Relaxed structures from a DFT study of interstitial H in amorphous InGaZnO4 of low density (4.75 g/cm³)

They can include metastable forms and reference structures, such as a clean host or a free molecule. Learned potentials proposed many of the starting structures, and made any amorphous part.

A periodic cell (Ga24HIn24O96Zn24, charge +1), relaxed in HSE06:
169
Lattice="13.9141 0 0 0 13.9141 0 0 0 13.9141" pbc="T T T"
O 12.021 2.209 0.082
O 6.286 9.018 0.122
O 11.047 8.789 0.25
O 3.633 5.845 0.272
Zn 2.295 9.855 0.32
Zn 4.807 1.434 0.354
O 6.833 1.56 0.504
In 7.302 7.208 0.545
O 6.697 12.29 0.612
O 4.106 13.572 0.614
In 11.095 10.894 0.682
In 13.311 8.45 0.791
O 0.331 5.604 0.933
O 1.452 8.246 0.91
O 8.993 10.784 1.043
O 13.078 10.488 1.21
Zn 9.354 4.843 1.302
Zn 2.168 6.484 1.415
O 11.301 4.37 1.453
O 4.871 3.192 1.556
O 8.973 6.671 1.747
Ga 5.246 12.621 1.669
Zn 5.438 9.092 1.826
Zn 10.47 7.801 1.89
O 11.132 0.446 2.045
Zn 6.679 2.651 2.106
O 2.155 10.909 2.116
Zn 12.79 5.5 2.164
In 11.606 2.454 2.365
O 12.298 7.477 2.382
O 8.029 4.137 2.528
O 6.394 7.436 2.484
O 5.036 10.946 2.707
O 3.891 8.48 2.791
Ga 9.086 10.98 2.835
In 0.252 11.213 2.809
O 10.818 11.608 2.832
Zn 4.075 4.1 3.028
O 2.877 5.68 3.094
H 8.533 8.609 3.096
Zn 7.51 5.967 3.238
O 9.362 9.086 3.278
Ga 3.312 10.147 3.304
O 13.491 13.062 3.347
O 5.651 13.419 3.313
O 13.358 2.469 3.42
Ga 11.619 13.166 3.358
O 7.037 2.017 3.913
O 10.151 2.593 3.935
In 4.725 7.01 3.98
Ga 8.437 3.225 4.101
O 12.54 5.251 4.054
O 7.905 11.511 4.072
Ga 6.086 11.798 4.074
O 5.661 5.159 4.17
Zn 12.678 7.166 4.391
O 3.964 2.861 4.56
O 0.752 7.307 4.631
O 13.884 10.209 4.577
In 13.683 0.834 4.749
Ga 1.861 5.838 4.659
O 8.465 6.759 4.719
In 5.341 1.236 4.779
Ga 13.278 3.792 4.804
O 11.7 0.1 4.986
O 2.81 9.825 5.007
O 1.102 4.278 5.197
Ga 1.189 8.981 5.219
In 9.55 8.314 5.341
O 8.233 4.16 5.641
O 11.515 8.065 5.632
O 5.526 11.071 5.644
O 1.475 1.108 5.727
O 3.405 6.16 5.657
In 10.756 1.78 5.768
Zn 2.241 2.817 5.804
O 4.358 13.713 5.822
In 4.709 4.359 5.948
O 5.766 7.516 5.869
O 12.61 2.59 6.02
Zn 8.364 11.483 6.053
Zn 13.884 11.405 6.202
In 7.361 6.084 6.289
O 8.207 9.509 6.349
O 1.616 12.183 6.54
O 5.776 2.072 6.808
In 5.987 9.365 6.779
Ga 5.363 12.577 6.835
Zn 2.586 13.818 6.759
O 9.126 1.515 6.919
O 9.831 12.351 6.874
O 7.143 12.851 6.897
O 1.107 9.117 7.055
In 7.578 2.962 7.154
Zn 3.964 7.215 7.157
Zn 12.07 8.972 7.188
O 12.484 10.854 7.247
O 3.357 3.468 7.271
In 2.74 10.635 7.309
O 6.125 4.844 7.431
O 4.071 9.086 7.599
O 8.598 6.815 7.868
In 8.707 13.696 8.017
Ga 4.397 2.234 8.121
O 4.198 11.957 8.087
Zn 8.539 8.784 8.306
In 10.97 11.533 8.392
O 3.468 0.721 8.487
O 10.342 9.376 8.483
O 8.609 3.753 8.725
O 6.795 9.512 8.715
O 4.129 6.606 8.94
O 12.884 8.467 8.941
Ga 0.682 9.083 8.85
Ga 8.644 5.545 9.19
O 1.551 10.688 9.232
O 7.815 0.792 9.627
O 5.207 3.003 9.627
O 9.876 12.838 9.601
In 5.295 5.142 9.651
O 6.146 12.266 9.797
In 4.21 13.245 9.802
Zn 3.646 8.148 9.912
Ga 11.503 9.127 9.96
Ga 5.903 10.461 9.986
Zn 8.18 2.578 10.107
O 1.62 8.07 10.053
O 7.157 5.777 10.275
O 4.134 9.994 10.44
O 11.614 10.881 10.403
O 9.765 5.293 10.642
Ga 2.425 10.739 10.839
Ga 7.095 13.473 10.796
O 5.493 0.457 11.224
O 10.983 7.928 11.21
Ga 5.486 2.308 11.328
Zn 11.322 6.066 11.309
O 3.013 12.447 11.304
In 10.094 11.941 11.44
O 4.561 5.085 11.644
O 7.24 3.052 11.696
O 6.391 10.091 11.725
Ga 1.116 8.122 11.819
O 3.944 7.945 12.006
In 8.138 5.319 12.059
O 1.579 6.275 12.139
O 8.072 12.635 12.1
O 1.589 9.858 12.256
O 9.343 10.177 12.305
Ga 3.408 6.256 12.412
O 12.39 4.995 12.496
Ga 9.974 8.506 12.636
Ga 4.922 9.374 12.57
O 13.433 7.676 12.722
O 4.459 2.574 12.783
O 8.68 7.25 12.866
Ga 0.032 5.884 13.094
Zn 3.713 12.448 13.057
O 11.208 12.42 13.188
O 9.243 0.902 13.332
Zn 8.217 2.501 13.32
In 7.574 10.781 13.314
O 9.511 4.061 13.357
Ga 11.38 3.84 13.537
O 3.995 10.59 13.622
In 5.003 4.369 13.686
O 6.866 5.301 13.74
In 11.093 0.404 13.887
Zn 7.73 13.773 13.892

A periodic cell (Ga24HIn24O96Zn24, charge -1), relaxed in r2SCAN:
169
Lattice="13.9141 0 0 0 13.9141 0 0 0 13.9141" pbc="T T T"
O 12.035 2.196 0.027
O 3.594 5.837 0.237
O 11.023 8.811 0.226
O 6.249 9.011 0.203
Zn 4.791 1.455 0.35
Zn 2.26 9.846 0.323
O 6.805 1.579 0.504
In 7.263 7.173 0.497
O 6.574 12.335 0.543
O 4.015 13.632 0.58
In 11.051 10.924 0.741
In 13.254 8.46 0.757
O 0.338 5.547 0.906
O 1.42 8.212 0.866
O 8.946 10.826 0.988
Zn 9.371 4.865 1.246
O 13.064 10.501 1.185
O 11.31 4.38 1.406
Zn 2.144 6.468 1.389
O 4.854 3.197 1.549
O 8.991 6.685 1.668
Ga 5.161 12.704 1.661
O 11.135 0.503 2.048
Zn 10.399 7.941 1.969
Zn 6.681 2.689 2.1
Zn 12.783 5.525 2.133
O 2.087 10.843 2.102
Zn 5.901 9.126 2.192
O 6.24 7.058 2.339
In 11.611 2.494 2.36
O 12.279 7.457 2.351
O 8.058 4.154 2.493
O 4.886 11.154 2.718
O 10.718 11.704 2.743
O 4.112 8.571 2.82
Ga 8.973 10.819 2.83
In 0.201 11.183 2.83
H 7.182 9.786 2.888
Zn 4.101 4.092 3.053
O 2.873 5.688 3.069
Zn 7.653 6.048 3.163
O 9.755 9.216 3.278
Ga 3.342 10.168 3.268
O 5.719 13.521 3.268
O 13.373 2.456 3.418
O 13.441 13.047 3.37
Ga 11.55 13.175 3.354
O 7.028 2.092 3.921
O 10.152 2.644 3.93
In 4.721 6.932 3.92
O 12.528 5.239 4.019
Ga 6.163 11.822 3.973
Ga 8.436 3.287 4.094
O 8.007 11.768 4.072
O 5.615 5.052 4.236
Zn 12.621 7.177 4.362
O 3.889 2.818 4.545
Ga 1.84 5.836 4.638
O 0.717 7.295 4.575
O 13.789 10.168 4.595
In 5.324 1.231 4.722
O 8.518 6.718 4.703
In 13.641 0.808 4.767
Ga 13.265 3.787 4.787
O 11.639 0.104 4.992
O 2.741 9.853 4.96
In 9.534 8.408 5.133
O 1.09 4.271 5.189
Ga 1.15 8.964 5.187
O 5.548 11.087 5.548
O 8.279 4.159 5.677
O 3.369 6.148 5.654
O 11.472 7.963 5.668
O 1.429 1.095 5.769
In 10.712 1.802 5.766
Zn 2.22 2.792 5.774
O 5.776 7.485 5.834
O 4.312 13.722 5.785
O 12.589 2.596 6.02
In 4.669 4.329 5.978
Zn 8.386 11.528 5.994
Zn 13.843 11.386 6.193
In 7.367 6.074 6.255
O 8.213 9.54 6.308
O 1.569 12.181 6.504
In 6.025 9.38 6.699
Ga 5.349 12.564 6.746
O 5.725 2.075 6.78
Zn 2.572 13.795 6.751
O 9.088 1.505 6.93
O 9.837 12.365 6.881
O 7.124 12.859 6.885
O 1.112 9.07 7.033
Zn 3.99 7.232 7.102
In 7.538 2.953 7.154
Zn 12.004 8.929 7.171
In 2.722 10.613 7.249
O 3.301 3.445 7.288
O 12.48 10.805 7.27
O 6.124 4.829 7.454
O 4.098 9.096 7.495
O 8.582 6.806 7.858
O 4.168 11.968 8
In 8.673 13.679 8.031
Ga 4.361 2.201 8.113
Zn 8.534 8.773 8.241
In 10.952 11.52 8.4
O 3.417 0.701 8.486
O 10.324 9.373 8.484
O 8.61 3.732 8.725
O 6.787 9.483 8.694
Ga 0.648 9.09 8.821
O 4.11 6.614 8.899
O 12.859 8.443 8.935
Ga 8.645 5.538 9.167
O 1.502 10.705 9.195
O 7.751 0.781 9.627
O 5.192 2.973 9.612
In 5.29 5.135 9.606
O 9.859 12.845 9.615
O 6.136 12.217 9.784
In 4.2 13.185 9.755
Zn 3.64 8.147 9.878
O 1.606 8.068 10.015
Ga 11.487 9.122 9.961
Ga 5.873 10.399 9.984
Zn 8.129 2.567 10.09
O 7.153 5.761 10.252
O 4.067 10.001 10.253
O 11.611 10.876 10.413
O 9.784 5.282 10.612
Ga 2.407 10.717 10.804
Ga 7.055 13.44 10.802
O 5.447 0.42 11.227
O 10.952 7.929 11.209
Ga 5.461 2.276 11.317
Zn 11.31 6.088 11.328
O 2.994 12.43 11.276
In 10.057 11.917 11.454
O 4.553 5.107 11.608
O 7.211 3.022 11.689
Ga 1.089 8.122 11.782
O 6.281 10.085 11.757
In 8.147 5.29 12.024
O 3.926 7.981 11.995
O 1.565 6.271 12.095
O 8.045 12.627 12.104
O 1.549 9.854 12.226
O 9.245 10.14 12.22
Ga 3.396 6.277 12.38
O 12.392 4.986 12.459
Ga 9.935 8.514 12.638
O 13.401 7.66 12.681
Ga 4.917 9.327 12.745
O 4.424 2.577 12.762
O 8.638 7.241 12.807
Zn 3.725 12.464 13.022
Ga 0.028 5.884 13.076
O 11.196 12.416 13.176
O 9.197 0.902 13.345
Zn 8.185 2.513 13.332
O 9.516 4.04 13.315
In 7.52 10.768 13.334
Ga 11.385 3.823 13.496
O 3.918 10.619 13.604
In 4.991 4.375 13.668
O 6.886 5.228 13.701
In 11.059 0.396 13.896
Zn 7.693 13.765 13.899

A periodic cell (Ga24HIn24O96Zn24, charge -1), relaxed in HSE06:
169
Lattice="13.9141 0 0 0 13.9141 0 0 0 13.9141" pbc="T T T"
Zn 7.68 13.77 0.022
O 3.575 5.815 0.229
O 11.002 8.819 0.222
O 6.27 9.037 0.238
Zn 4.773 1.471 0.341
Zn 2.225 9.836 0.309
O 6.792 1.59 0.5
In 7.255 7.179 0.51
O 6.543 12.334 0.539
O 4.012 13.644 0.589
In 11.063 10.927 0.676
O 1.397 8.182 0.839
In 13.246 8.447 0.757
O 0.312 5.525 0.894
O 8.967 10.923 1.027
Zn 9.374 4.864 1.246
O 13.054 10.482 1.161
O 11.307 4.35 1.399
Zn 2.121 6.439 1.386
O 4.842 3.215 1.528
O 8.989 6.684 1.656
Ga 5.145 12.722 1.688
O 11.168 0.518 2.018
Zn 10.383 7.965 1.966
Zn 6.666 2.716 2.086
Zn 12.761 5.526 2.131
O 2.019 10.797 2.089
Zn 5.834 9.146 2.195
O 12.262 7.458 2.343
In 11.615 2.496 2.366
O 6.274 7.127 2.372
O 8.064 4.159 2.497
O 4.773 11.18 2.689
O 10.864 11.698 2.726
In 0.158 11.179 2.816
O 4.071 8.557 2.863
Ga 9.132 10.932 2.861
Zn 4.077 4.084 3.046
O 2.849 5.679 3.075
H 6.909 9.951 3.141
Zn 7.667 6.058 3.17
O 9.67 9.229 3.258
Ga 3.29 10.168 3.26
O 13.5 13.078 3.339
Ga 11.622 13.215 3.321
O 5.795 13.431 3.291
O 13.366 2.469 3.423
O 7.026 2.081 3.893
O 10.153 2.619 3.928
In 4.725 6.937 3.939
Ga 6.241 11.641 3.88
O 12.528 5.24 4.022
Ga 8.438 3.264 4.081
O 8.103 11.798 4.079
O 5.594 5.059 4.204
Zn 12.613 7.172 4.376
O 3.927 2.79 4.533
O 0.713 7.301 4.608
O 13.778 10.19 4.593
In 13.678 0.826 4.745
In 5.358 1.184 4.703
Ga 1.845 5.847 4.652
O 8.528 6.717 4.72
Ga 13.271 3.799 4.799
O 11.689 0.123 4.965
O 2.703 9.888 4.955
In 9.512 8.424 5.117
O 1.096 4.276 5.192
Ga 1.134 8.982 5.193
O 5.631 11.069 5.532
O 11.448 8.002 5.649
O 8.264 4.149 5.651
O 3.385 6.142 5.651
O 1.442 1.1 5.759
In 10.736 1.792 5.759
Zn 2.244 2.795 5.758
O 5.797 7.479 5.843
O 4.331 13.723 5.781
O 12.585 2.614 6.022
In 4.697 4.312 5.951
Zn 8.384 11.541 6.014
Zn 13.846 11.377 6.215
In 7.381 6.073 6.265
O 8.222 9.535 6.319
O 1.564 12.18 6.555
In 6.028 9.373 6.705
Ga 5.374 12.546 6.702
Zn 2.586 13.788 6.745
O 5.76 2.063 6.772
O 9.121 1.507 6.927
O 9.852 12.366 6.905
O 7.138 12.848 6.935
O 1.099 9.09 7.036
In 7.56 2.948 7.135
Zn 4.003 7.224 7.11
Zn 11.979 8.934 7.183
O 3.339 3.437 7.263
In 2.725 10.617 7.266
O 12.478 10.806 7.295
O 6.13 4.824 7.427
O 4.095 9.1 7.452
O 8.576 6.787 7.874
O 4.194 11.967 7.973
In 8.701 13.687 8.033
Ga 4.389 2.193 8.095
Zn 8.534 8.761 8.241
In 10.963 11.524 8.417
O 3.445 0.699 8.484
O 10.319 9.38 8.501
O 8.602 3.717 8.718
O 6.783 9.472 8.699
Ga 0.646 9.081 8.823
O 4.123 6.613 8.907
O 12.854 8.442 8.946
Ga 8.625 5.514 9.173
O 1.517 10.68 9.208
O 7.778 0.757 9.634
O 5.189 2.981 9.602
In 5.275 5.127 9.61
O 9.895 12.86 9.623
In 4.205 13.17 9.736
O 6.119 12.194 9.822
Zn 3.626 8.122 9.914
O 1.59 8.05 10.021
Ga 11.482 9.12 9.966
Ga 5.88 10.377 10.004
Zn 8.144 2.546 10.089
O 7.137 5.73 10.257
O 4.075 9.978 10.263
O 11.593 10.868 10.429
O 9.759 5.279 10.62
Ga 2.42 10.709 10.812
Ga 7.049 13.432 10.801
O 5.45 0.426 11.195
O 10.934 7.929 11.211
Ga 5.461 2.273 11.299
Zn 11.301 6.081 11.299
O 3.012 12.421 11.267
In 10.053 11.931 11.451
O 4.519 5.105 11.598
O 7.212 3.012 11.678
Ga 1.058 8.115 11.781
O 6.304 10.066 11.778
In 8.132 5.306 12.031
O 3.954 7.967 12.02
O 1.548 6.273 12.097
O 8.049 12.636 12.105
O 1.534 9.841 12.212
O 9.263 10.17 12.28
O 12.379 4.982 12.446
Ga 3.377 6.277 12.384
Ga 9.917 8.514 12.634
O 4.426 2.582 12.74
O 13.381 7.649 12.685
O 8.612 7.255 12.81
Ga 4.929 9.329 12.758
Zn 3.715 12.46 13.036
Ga 0.013 5.873 13.07
O 11.21 12.439 13.153
Zn 8.183 2.497 13.313
O 9.507 4.046 13.315
O 9.199 0.895 13.394
In 7.527 10.797 13.357
Ga 11.377 3.816 13.481
In 4.972 4.374 13.644
O 3.891 10.601 13.579
O 6.849 5.261 13.684
In 11.075 0.412 13.869
O 12.044 2.195 13.89

A periodic cell (Ga24HIn24O96Zn24, charge -1), relaxed in r2SCAN:
169
Lattice="13.9141 0 0 0 13.9141 0 0 0 13.9141" pbc="T T T"
O 12.024 2.285 0.094
Zn 2.251 9.844 0.249
O 3.594 5.831 0.32
O 11.078 8.923 0.272
Zn 4.737 1.406 0.391
O 6.661 12.338 0.531
O 6.722 1.563 0.554
O 4.063 13.518 0.613
In 7.421 8.12 0.683
In 13.323 8.454 0.729
In 11.295 11.02 0.706
O 1.48 8.165 0.831
O 0.21 5.557 0.904
H 8.755 10.218 1.043
Zn 9.116 4.981 1.058
O 13.266 10.537 1.138
Zn 4.556 7.418 1.156
O 9.172 11.101 1.219
O 11.177 4.454 1.435
Zn 1.952 6.361 1.465
O 4.812 3.184 1.583
O 8.935 6.796 1.668
Ga 5.234 12.576 1.672
Zn 10.428 7.941 1.975
O 2.241 10.821 2.048
O 11.148 0.528 2.06
Zn 6.653 2.713 2.122
Zn 12.65 5.558 2.142
O 6.178 7.126 2.303
In 11.575 2.571 2.357
O 12.302 7.527 2.36
O 8.052 4.151 2.51
O 3.746 8.22 2.731
O 5.063 10.961 2.71
In 0.382 11.265 2.797
O 11.083 11.675 2.858
O 2.713 5.506 3.043
Zn 7.584 6.042 3.028
Zn 4.025 4.061 3.067
Ga 3.487 9.999 3.144
Ga 9.379 10.997 3.096
O 9.684 9.222 3.286
O 13.638 13.154 3.327
Ga 11.765 13.278 3.333
O 5.739 13.41 3.3
O 13.342 2.522 3.431
O 7.031 2.079 3.938
O 10.149 2.62 3.952
O 12.502 5.295 4.05
In 4.824 7.002 4.038
Ga 6.173 11.738 4.02
Ga 8.442 3.291 4.097
O 8.022 11.581 4.138
O 5.611 5.067 4.237
Zn 12.655 7.232 4.369
O 0.029 10.202 4.522
O 3.904 2.781 4.572
Ga 1.829 5.817 4.639
O 8.387 6.723 4.637
O 0.737 7.301 4.576
In 5.347 1.191 4.732
In 13.713 0.904 4.78
Ga 13.238 3.843 4.814
O 2.928 9.736 4.895
O 11.753 0.113 5.01
In 9.485 8.335 5.124
Ga 1.271 8.962 5.12
O 1.054 4.294 5.283
O 3.386 6.142 5.616
O 11.444 7.999 5.639
O 5.587 11.033 5.616
O 8.306 4.136 5.7
O 1.478 1.118 5.815
In 10.749 1.789 5.766
Zn 2.217 2.835 5.822
O 4.357 13.671 5.8
O 5.768 7.475 5.919
O 12.602 2.625 6.044
In 4.701 4.287 5.969
Zn 8.36 11.438 6.114
Zn 13.905 11.345 6.167
In 7.379 6.023 6.254
O 8.197 9.468 6.345
O 1.645 12.144 6.452
Zn 2.601 13.774 6.731
O 5.742 2.05 6.799
In 6.002 9.345 6.8
Ga 5.378 12.534 6.791
O 9.121 1.493 6.926
O 9.839 12.339 6.886
O 7.149 12.812 6.947
O 1.123 9.122 6.973
Zn 3.985 7.141 7.125
Zn 11.956 8.968 7.147
In 7.563 2.926 7.178
In 2.764 10.583 7.23
O 12.487 10.836 7.206
O 3.326 3.453 7.306
O 6.137 4.795 7.465
O 4.063 9.009 7.633
O 8.566 6.779 7.86
In 8.715 13.687 8.04
Ga 4.357 2.175 8.114
O 4.235 11.868 8.051
Zn 8.566 8.733 8.256
In 11.014 11.565 8.4
O 3.437 0.647 8.453
O 10.321 9.422 8.513
O 6.809 9.449 8.736
O 8.602 3.716 8.769
Ga 0.638 9.087 8.774
O 4.073 6.515 8.913
O 12.835 8.49 8.874
Ga 8.596 5.528 9.198
O 1.573 10.665 9.171
O 7.709 0.764 9.585
O 5.085 2.944 9.649
In 5.272 5.073 9.646
O 9.974 12.947 9.611
Zn 3.501 8.113 9.729
In 4.19 13.157 9.765
O 1.528 8.01 9.949
O 6.121 12.163 9.866
Ga 11.517 9.165 9.968
Ga 5.888 10.351 10.021
Zn 8.095 2.554 10.13
O 7.105 5.764 10.287
O 11.655 10.928 10.401
O 4.096 9.857 10.466
O 9.716 5.429 10.64
Ga 2.373 10.707 10.828
Ga 7.028 13.465 10.799
O 5.386 0.374 11.226
Zn 11.277 6.139 11.34
O 11.012 8.012 11.262
O 3 12.396 11.282
Ga 5.37 2.227 11.354
In 10.124 12.012 11.448
O 7.099 2.877 11.661
O 4.612 5.105 11.697
Ga 1.288 8.051 11.798
O 6.314 9.886 11.751
O 1.502 6.001 12.034
O 3.322 7.903 11.966
In 8.096 5.512 12.113
O 8.06 12.668 12.083
O 1.459 9.897 12.21
O 12.342 5.014 12.445
Ga 3.299 6.123 12.396
O 9.372 10.293 12.358
Ga 4.711 9.153 12.453
O 13.526 7.665 12.669
Ga 9.977 8.599 12.672
O 4.35 2.554 12.813
O 8.658 7.37 12.895
Ga 13.902 5.85 13.039
Zn 3.754 12.378 13.036
O 9.542 4.121 13.212
In 7.458 10.804 13.217
O 11.229 12.545 13.195
O 9.122 1.083 13.377
Zn 8.014 2.724 13.393
Ga 11.34 3.901 13.532
O 3.966 10.507 13.503
O 5.554 7.919 13.553
In 5.082 4.335 13.7
O 7.099 4.754 13.788
In 10.975 0.532 13.897
Zn 7.677 13.856 13.887

A periodic cell (Ga24HIn24O96Zn24, charge -1), relaxed in HSE06:
169
Lattice="13.9141 0 0 0 13.9141 0 0 0 13.9141" pbc="T T T"
O 12.032 2.272 0.062
O 3.599 5.827 0.322
O 11.075 8.954 0.263
Zn 2.231 9.835 0.256
Zn 4.725 1.414 0.393
O 6.659 12.326 0.526
O 6.713 1.563 0.558
O 4.066 13.514 0.617
In 7.423 8.145 0.672
In 13.319 8.461 0.737
In 11.308 11.036 0.707
O 1.462 8.155 0.848
O 0.201 5.525 0.892
H 8.776 10.252 1.024
Zn 9.15 4.978 1.072
Zn 4.578 7.394 1.173
O 13.261 10.535 1.161
O 9.195 11.121 1.218
O 11.195 4.421 1.43
Zn 1.933 6.333 1.458
O 4.799 3.197 1.57
O 8.948 6.805 1.646
Ga 5.243 12.58 1.674
O 11.186 0.534 2.043
Zn 10.428 7.969 1.964
Zn 6.641 2.733 2.112
Zn 12.648 5.556 2.141
O 2.235 10.809 2.058
O 6.208 7.156 2.313
O 12.299 7.522 2.345
In 11.587 2.561 2.356
O 8.057 4.161 2.508
O 5.056 10.974 2.721
O 3.776 8.216 2.751
In 0.391 11.27 2.804
O 11.082 11.697 2.853
O 2.666 5.484 3.046
Zn 7.62 6.069 3.019
Zn 4.005 4.062 3.065
Ga 3.489 9.995 3.146
Ga 9.384 11.011 3.089
O 9.689 9.239 3.29
O 13.651 13.156 3.324
Ga 11.783 13.286 3.325
O 5.746 13.411 3.3
O 13.339 2.532 3.441
O 7.022 2.086 3.928
O 10.148 2.604 3.94
Ga 6.179 11.744 4.018
Ga 8.444 3.283 4.081
O 12.505 5.296 4.051
In 4.86 7.019 4.051
O 8.03 11.586 4.132
O 5.573 5.073 4.217
Zn 12.652 7.228 4.378
O 0.043 10.22 4.528
O 3.914 2.781 4.579
O 0.735 7.312 4.606
In 5.351 1.203 4.737
Ga 1.831 5.83 4.652
O 8.396 6.728 4.654
In 13.723 0.916 4.766
Ga 13.241 3.855 4.827
O 2.92 9.748 4.886
O 11.772 0.136 4.993
In 9.478 8.349 5.114
Ga 1.275 8.975 5.129
O 1.05 4.31 5.301
O 3.394 6.157 5.614
O 11.427 8.012 5.635
O 5.624 11.043 5.624
O 8.302 4.132 5.68
O 1.474 1.12 5.803
In 10.757 1.796 5.756
Zn 2.214 2.842 5.829
O 4.379 13.678 5.799
O 5.793 7.482 5.918
O 12.589 2.643 6.045
In 4.698 4.305 5.957
Zn 8.357 11.447 6.117
Zn 13.906 11.338 6.186
In 7.395 6.022 6.263
O 8.207 9.466 6.346
O 1.644 12.139 6.493
Zn 2.608 13.774 6.721
O 5.763 2.043 6.807
In 6.009 9.35 6.797
Ga 5.391 12.54 6.795
O 9.142 1.497 6.923
O 9.846 12.329 6.904
O 1.129 9.129 6.982
O 7.158 12.812 6.976
Zn 3.992 7.155 7.128
In 7.574 2.926 7.155
Zn 11.936 8.967 7.16
O 12.481 10.833 7.223
O 3.346 3.457 7.295
In 2.761 10.588 7.264
O 6.138 4.798 7.435
O 4.074 9.028 7.601
O 8.553 6.762 7.88
O 4.227 11.891 8.042
In 8.743 13.689 8.034
Ga 4.371 2.182 8.109
Zn 8.562 8.724 8.259
In 11.021 11.562 8.413
O 3.45 0.657 8.452
O 10.316 9.422 8.529
O 6.801 9.453 8.731
O 8.582 3.701 8.762
Ga 0.632 9.071 8.777
O 4.095 6.52 8.914
O 12.829 8.486 8.882
Ga 8.577 5.504 9.207
O 1.568 10.642 9.186
O 7.726 0.727 9.578
O 5.073 2.958 9.649
O 10.004 12.953 9.614
In 5.261 5.072 9.661
Zn 3.48 8.078 9.77
In 4.172 13.159 9.761
O 6.087 12.146 9.879
O 1.506 7.991 9.958
Ga 11.513 9.162 9.974
Ga 5.871 10.337 10.021
Zn 8.111 2.514 10.119
O 7.096 5.729 10.304
O 11.649 10.922 10.407
O 4.082 9.84 10.461
O 9.702 5.418 10.641
Ga 2.369 10.698 10.837
Ga 7.015 13.446 10.785
O 5.379 0.371 11.192
Ga 5.37 2.216 11.34
Zn 11.273 6.131 11.313
O 11.016 8.01 11.27
O 2.989 12.391 11.274
In 10.125 12.014 11.445
O 7.104 2.824 11.643
O 4.58 5.104 11.696
Ga 1.268 8.044 11.805
O 6.291 9.891 11.755
O 1.491 6.003 12.045
O 3.314 7.899 11.973
In 8.104 5.523 12.123
O 8.055 12.667 12.071
O 1.443 9.885 12.206
O 9.36 10.297 12.328
O 12.336 5.007 12.433
Ga 3.283 6.123 12.409
Ga 4.703 9.152 12.466
O 13.521 7.658 12.694
Ga 9.972 8.612 12.667
O 4.351 2.545 12.797
O 8.657 7.377 12.887
Ga 13.887 5.84 13.039
Zn 3.728 12.378 13.041
O 9.547 4.128 13.223
In 7.457 10.798 13.202
O 11.228 12.548 13.193
O 9.131 1.077 13.41
Zn 8.006 2.716 13.377
Ga 11.344 3.886 13.519
O 3.934 10.503 13.49
O 5.551 7.93 13.566
In 5.068 4.322 13.678
O 7.078 4.724 13.747
In 10.985 0.533 13.888
Zn 7.673 13.856 13.897
